Relaxed structures from a DFT study of the reaction SnH4(g) → SnH3* + H* (dissociative adsorption) at the two atoms of one dimer (bare Si and bare Si) on otherwise Cl-covered Si(001)-2×1

They can include metastable forms, forms that only their symmetry keeps from distorting, and reference structures, such as a clean host or a free molecule. Many lattices were held, and may come from another functional. Learned potentials proposed many of the starting structures, and made any amorphous part.

A slab (14 Cl, 36 H, 112 Si and 1 Sn atoms), relaxed in r2SCAN+rVV10 with the first 64 atoms held:
163
Lattice="15.3748 0 0 0 15.3748 0 0 0 25" pbc="T T F"
H 1.922 0.789 6
H 5.766 0.789 6
H 9.609 0.789 6
H 13.453 0.789 6
H 1.922 3.055 6
H 5.766 3.055 6
H 9.609 3.055 6
H 13.453 3.055 6
H 1.922 4.633 6
H 5.766 4.633 6
H 9.609 4.633 6
H 13.453 4.633 6
H 1.922 6.899 6
H 5.766 6.899 6
H 9.609 6.899 6
H 13.453 6.899 6
H 1.922 8.476 6
H 5.766 8.476 6
H 9.609 8.476 6
H 13.453 8.476 6
H 1.922 10.742 6
H 5.766 10.742 6
H 9.609 10.742 6
H 13.453 10.742 6
H 1.922 12.32 6
H 5.766 12.32 6
H 9.609 12.32 6
H 13.453 12.32 6
H 1.922 14.586 6
H 5.766 14.586 6
H 9.609 14.586 6
H 13.453 14.586 6
Si 1.922 1.922 6.968
Si 5.766 1.922 6.968
Si 9.609 1.922 6.968
Si 13.453 1.922 6.968
Si 1.922 5.766 6.968
Si 5.766 5.766 6.968
Si 9.609 5.766 6.968
Si 13.453 5.766 6.968
Si 1.922 9.609 6.968
Si 5.766 9.609 6.968
Si 9.609 9.609 6.968
Si 13.453 9.609 6.968
Si 1.922 13.453 6.968
Si 5.766 13.453 6.968
Si 9.609 13.453 6.968
Si 13.453 13.453 6.968
Si 0 1.922 8.327
Si 3.844 1.922 8.327
Si 7.687 1.922 8.327
Si 11.531 1.922 8.327
Si 0 5.766 8.327
Si 3.844 5.766 8.327
Si 7.687 5.766 8.327
Si 11.531 5.766 8.327
Si 0 9.609 8.327
Si 3.844 9.609 8.327
Si 7.687 9.609 8.327
Si 11.531 9.609 8.327
Si 0 13.453 8.327
Si 3.844 13.453 8.327
Si 7.687 13.453 8.327
Si 11.531 13.453 8.327
Si 3.875 0 9.682
Si 7.657 0 9.683
Si 11.558 0 9.683
Si 15.343 0 9.683
Si 3.88 3.845 9.685
Si 7.655 3.843 9.682
Si 11.561 3.842 9.678
Si 15.343 3.844 9.683
Si 3.878 7.687 9.682
Si 7.651 7.687 9.681
Si 11.554 7.687 9.681
Si 15.344 7.687 9.681
Si 3.88 11.53 9.685
Si 7.655 11.532 9.681
Si 11.562 11.533 9.678
Si 15.344 11.531 9.683
Si 1.922 0.001 10.959
Si 9.608 0 10.967
Si 1.924 3.845 10.957
Si 9.61 3.839 10.953
Si 1.923 7.688 10.956
Si 9.603 7.687 10.958
Si 1.924 11.531 10.958
Si 9.611 11.535 10.952
Si 5.766 0 11.117
Si 13.449 0 11.116
Si 13.448 3.844 11.114
Si 5.77 3.854 11.125
Si 5.763 7.687 11.122
Si 13.448 7.687 11.107
Si 5.77 11.521 11.125
Si 13.449 11.53 11.114
Si 1.922 1.923 12.279
Si 9.604 1.925 12.283
Si 1.925 5.766 12.277
Si 9.57 5.758 12.27
Si 1.925 9.609 12.278
Si 9.571 9.616 12.268
Si 9.604 13.448 12.283
Si 1.923 13.453 12.278
Si 5.766 1.925 12.511
Si 13.448 1.923 12.512
Si 5.79 5.774 12.53
Si 13.445 5.772 12.507
Si 5.791 9.601 12.53
Si 13.446 9.603 12.507
Si 5.767 13.45 12.51
Si 13.449 13.451 12.512
Si 11.415 5.756 13.735
Si 11.415 9.618 13.732
Si 0.09 1.922 13.757
Si 3.75 1.925 13.76
Si 7.776 1.931 13.768
Si 11.434 1.922 13.765
Si 0.088 5.765 13.75
Si 3.756 5.769 13.759
Si 7.799 5.859 13.798
Si 7.8 9.514 13.797
Si 0.089 9.611 13.752
Si 3.757 9.606 13.758
Si 7.776 13.441 13.768
Si 0.091 13.454 13.757
Si 3.751 13.452 13.759
Si 11.435 13.451 13.764
Si 10.569 7.688 14.787
Si 0.71 0.001 14.969
Si 3.129 0.001 14.968
Si 8.39 -0.001 14.969
Si 0.707 3.846 14.964
Si 3.126 3.848 14.969
Si 8.371 3.882 14.952
Si 10.79 3.85 14.952
Si 0.702 7.688 14.959
Si 3.124 7.688 14.972
Si 0.711 11.531 14.964
Si 3.13 11.528 14.967
Si 8.373 11.491 14.952
Si 10.792 11.522 14.951
Si 10.809 15.373 14.973
Si 8.214 7.687 15.272
H 11.372 7.691 16.218
Cl 0.006 0.003 16.905
Cl 3.83 0.003 16.905
Cl 3.813 3.844 16.912
Cl 15.369 3.85 16.898
Cl 7.712 3.886 16.913
Cl 11.53 3.928 16.89
Cl 3.834 7.689 16.908
Cl 15.307 7.688 16.881
Cl 11.541 11.437 16.885
Cl 0.006 11.531 16.902
Cl 3.822 11.535 16.908
Cl 7.713 11.486 16.913
Cl 7.688 15.372 16.906
Cl 11.513 15.37 16.911
Sn 10.549 7.694 17.925
H 9.713 6.23 18.042
H 9.697 9.149 18.039
H 12.077 7.704 18.695

A slab (14 Cl, 36 H, 112 Si and 1 Sn atoms), relaxed in r2SCAN+rVV10 with the first 64 atoms held:
163
Lattice="15.3748 0 0 0 15.3748 0 0 0 25" pbc="T T F"
H 1.922 0.789 6
H 5.766 0.789 6
H 9.609 0.789 6
H 13.453 0.789 6
H 1.922 3.055 6
H 5.766 3.055 6
H 9.609 3.055 6
H 13.453 3.055 6
H 1.922 4.633 6
H 5.766 4.633 6
H 9.609 4.633 6
H 13.453 4.633 6
H 1.922 6.899 6
H 5.766 6.899 6
H 9.609 6.899 6
H 13.453 6.899 6
H 1.922 8.476 6
H 5.766 8.476 6
H 9.609 8.476 6
H 13.453 8.476 6
H 1.922 10.742 6
H 5.766 10.742 6
H 9.609 10.742 6
H 13.453 10.742 6
H 1.922 12.32 6
H 5.766 12.32 6
H 9.609 12.32 6
H 13.453 12.32 6
H 1.922 14.586 6
H 5.766 14.586 6
H 9.609 14.586 6
H 13.453 14.586 6
Si 1.922 1.922 6.968
Si 5.766 1.922 6.968
Si 9.609 1.922 6.968
Si 13.453 1.922 6.968
Si 1.922 5.766 6.968
Si 5.766 5.766 6.968
Si 9.609 5.766 6.968
Si 13.453 5.766 6.968
Si 1.922 9.609 6.968
Si 5.766 9.609 6.968
Si 9.609 9.609 6.968
Si 13.453 9.609 6.968
Si 1.922 13.453 6.968
Si 5.766 13.453 6.968
Si 9.609 13.453 6.968
Si 13.453 13.453 6.968
Si 0 1.922 8.327
Si 3.844 1.922 8.327
Si 7.687 1.922 8.327
Si 11.531 1.922 8.327
Si 0 5.766 8.327
Si 3.844 5.766 8.327
Si 7.687 5.766 8.327
Si 11.531 5.766 8.327
Si 0 9.609 8.327
Si 3.844 9.609 8.327
Si 7.687 9.609 8.327
Si 11.531 9.609 8.327
Si 0 13.453 8.327
Si 3.844 13.453 8.327
Si 7.687 13.453 8.327
Si 11.531 13.453 8.327
Si 3.874 0 9.68
Si 7.659 0 9.682
Si 11.565 0 9.679
Si 15.345 0 9.681
Si 3.877 3.845 9.684
Si 7.657 3.843 9.682
Si 11.56 3.843 9.681
Si 15.342 3.844 9.683
Si 3.877 7.687 9.684
Si 7.656 7.687 9.683
Si 11.556 7.687 9.684
Si 15.342 7.687 9.681
Si 3.877 11.529 9.684
Si 7.657 11.531 9.682
Si 11.56 11.531 9.681
Si 15.342 11.531 9.683
Si 1.923 0 10.959
Si 9.616 0 10.955
Si 1.922 3.843 10.957
Si 9.609 3.844 10.96
Si 1.921 7.687 10.957
Si 9.603 7.687 10.966
Si 1.922 11.531 10.957
Si 9.609 11.53 10.959
Si 5.765 -0.001 11.112
Si 13.455 0 11.113
Si 5.769 3.85 11.121
Si 13.448 3.845 11.115
Si 5.768 7.687 11.121
Si 13.45 7.687 11.112
Si 5.769 11.525 11.121
Si 13.449 11.529 11.115
Si 1.924 1.922 12.278
Si 9.618 1.92 12.275
Si 1.919 5.764 12.276
Si 9.597 5.762 12.284
Si 1.92 9.609 12.277
Si 9.598 9.613 12.282
Si 1.924 13.452 12.279
Si 9.617 13.454 12.274
Si 5.765 1.921 12.506
Si 13.454 1.921 12.508
Si 5.776 5.771 12.526
Si 13.438 5.769 12.51
Si 5.776 9.604 12.526
Si 13.438 9.606 12.51
Si 5.765 13.452 12.507
Si 13.454 13.453 12.508
Si 7.784 1.916 13.745
Si 0.084 5.761 13.75
Si 7.784 13.457 13.746
Si 0.093 1.921 13.757
Si 3.752 1.923 13.759
Si 11.444 1.922 13.763
Si 3.748 5.766 13.758
Si 7.79 5.788 13.79
Si 11.42 5.784 13.761
Si 0.084 9.612 13.75
Si 3.748 9.607 13.76
Si 7.791 9.587 13.788
Si 11.421 9.591 13.76
Si 0.094 13.453 13.757
Si 3.752 13.452 13.76
Si 11.444 13.453 13.761
Si 0.712 -0.001 14.971
Si 3.131 0 14.97
Si 8.399 -0.001 14.964
Si 10.818 -0.001 14.971
Si 0.709 3.844 14.968
Si 3.129 3.845 14.969
Si 8.407 3.833 14.955
Si 10.823 3.852 14.958
Si 0.69 7.686 14.956
Si 3.106 7.686 14.961
Si 10.799 7.688 15.007
Si 0.709 11.53 14.968
Si 3.129 11.53 14.97
Si 8.41 11.54 14.954
Si 10.825 11.523 14.957
Si 8.381 7.688 15.07
H 11.369 7.688 16.382
Cl 3.835 0.002 16.904
Cl 0.002 3.839 16.901
Cl 7.751 3.756 16.908
Cl 3.845 3.854 16.9
Cl 11.506 3.9 16.904
Cl 3.774 7.681 16.913
Cl 15.335 7.685 16.883
Cl 0.001 11.533 16.901
Cl 3.844 11.525 16.902
Cl 11.512 11.48 16.901
Cl 7.761 11.612 16.911
Cl 0.013 15.372 16.907
Cl 7.688 15.371 16.895
Cl 11.517 15.373 16.906
Sn 7.537 7.714 17.534
H 6.556 9.075 17.81
H 6.645 6.308 17.88
H 8.937 7.787 18.512

A slab (14 Cl, 36 H, 112 Si and 1 Sn atoms), relaxed in r2SCAN+rVV10 with the first 64 atoms held:
163
Lattice="15.3748 0 0 0 15.3748 0 0 0 25" pbc="T T F"
H 1.922 0.789 6
H 5.766 0.789 6
H 9.609 0.789 6
H 13.453 0.789 6
H 1.922 3.055 6
H 5.766 3.055 6
H 9.609 3.055 6
H 13.453 3.055 6
H 1.922 4.633 6
H 5.766 4.633 6
H 9.609 4.633 6
H 13.453 4.633 6
H 1.922 6.899 6
H 5.766 6.899 6
H 9.609 6.899 6
H 13.453 6.899 6
H 1.922 8.476 6
H 5.766 8.476 6
H 9.609 8.476 6
H 13.453 8.476 6
H 1.922 10.742 6
H 5.766 10.742 6
H 9.609 10.742 6
H 13.453 10.742 6
H 1.922 12.32 6
H 5.766 12.32 6
H 9.609 12.32 6
H 13.453 12.32 6
H 1.922 14.586 6
H 5.766 14.586 6
H 9.609 14.586 6
H 13.453 14.586 6
Si 1.922 1.922 6.968
Si 5.766 1.922 6.968
Si 9.609 1.922 6.968
Si 13.453 1.922 6.968
Si 1.922 5.766 6.968
Si 5.766 5.766 6.968
Si 9.609 5.766 6.968
Si 13.453 5.766 6.968
Si 1.922 9.609 6.968
Si 5.766 9.609 6.968
Si 9.609 9.609 6.968
Si 13.453 9.609 6.968
Si 1.922 13.453 6.968
Si 5.766 13.453 6.968
Si 9.609 13.453 6.968
Si 13.453 13.453 6.968
Si 0 1.922 8.327
Si 3.844 1.922 8.327
Si 7.687 1.922 8.327
Si 11.531 1.922 8.327
Si 0 5.766 8.327
Si 3.844 5.766 8.327
Si 7.687 5.766 8.327
Si 11.531 5.766 8.327
Si 0 9.609 8.327
Si 3.844 9.609 8.327
Si 7.687 9.609 8.327
Si 11.531 9.609 8.327
Si 0 13.453 8.327
Si 3.844 13.453 8.327
Si 7.687 13.453 8.327
Si 11.531 13.453 8.327
Si 3.877 0 9.683
Si 7.66 0 9.682
Si 11.563 0 9.681
Si 15.345 0 9.681
Si 3.874 3.844 9.682
Si 7.657 3.842 9.679
Si 11.562 3.843 9.682
Si 15.334 3.846 9.686
Si 3.875 7.687 9.681
Si 7.664 7.687 9.681
Si 11.565 7.687 9.682
Si 15.339 7.687 9.682
Si 3.874 11.531 9.682
Si 7.657 11.533 9.679
Si 11.562 11.532 9.682
Si 15.335 11.529 9.687
Si 1.923 0 10.959
Si 9.612 0 10.962
Si 1.918 3.844 10.955
Si 9.607 3.841 10.953
Si 1.92 7.687 10.954
Si 9.613 7.687 10.961
Si 1.919 11.531 10.956
Si 9.608 11.534 10.953
Si 5.769 -0.001 11.115
Si 13.456 0 11.113
Si 5.769 3.842 11.113
Si 13.444 3.857 11.13
Si 5.771 7.687 11.108
Si 13.454 7.687 11.121
Si 5.769 11.531 11.113
Si 13.444 11.518 11.13
Si 1.923 1.923 12.278
Si 9.617 1.923 12.278
Si 1.915 5.766 12.275
Si 9.645 5.759 12.274
Si 1.916 9.609 12.276
Si 9.645 9.615 12.274
Si 1.923 13.452 12.278
Si 9.617 13.451 12.279
Si 5.77 1.923 12.511
Si 13.453 1.923 12.507
Si 5.773 5.769 12.505
Si 13.418 5.78 12.536
Si 5.773 9.605 12.506
Si 13.418 9.595 12.536
Si 5.77 13.451 12.512
Si 13.453 13.452 12.507
Si 3.753 5.763 13.746
Si 7.799 5.755 13.74
Si 3.753 9.612 13.747
Si 7.799 9.619 13.739
Si 0.093 1.924 13.756
Si 3.753 1.921 13.757
Si 7.787 1.922 13.759
Si 11.445 1.929 13.762
Si 0.083 5.768 13.755
Si 11.409 5.873 13.812
Si 11.409 9.501 13.812
Si 0.083 9.607 13.755
Si 11.445 13.446 13.763
Si 0.092 13.452 13.757
Si 3.753 13.455 13.758
Si 7.787 13.453 13.76
Si 8.65 7.687 14.782
Si 8.444 3.844 14.946
Si 10.86 3.881 14.945
Si 3.13 7.687 14.945
Si 8.446 11.53 14.944
Si 10.861 11.494 14.945
Si 0.71 0.001 14.966
Si 3.129 0.001 14.969
Si 8.407 0 14.968
Si 10.826 0 14.969
Si 0.712 3.848 14.966
Si 3.131 3.845 14.961
Si 0.71 7.687 14.969
Si 0.711 11.527 14.966
Si 3.13 11.53 14.962
Si 10.986 7.687 15.321
H 7.725 7.681 16.204
Cl 0.002 0.002 16.9
Cl 3.83 0.003 16.906
Cl 7.693 0.002 16.902
Cl 11.52 0.001 16.908
Cl 0.018 3.846 16.905
Cl 3.854 3.855 16.895
Cl 7.759 3.882 16.902
Cl 11.518 3.867 16.904
Cl 0.004 7.685 16.905
Cl 3.888 7.686 16.881
Cl 0.014 11.528 16.904
Cl 3.85 11.523 16.897
Cl 7.761 11.49 16.902
Cl 11.519 11.507 16.904
Sn 7.499 7.74 18.03
H 6.535 9.115 18.242
H 6.72 6.269 18.342
H 9.11 7.862 18.547
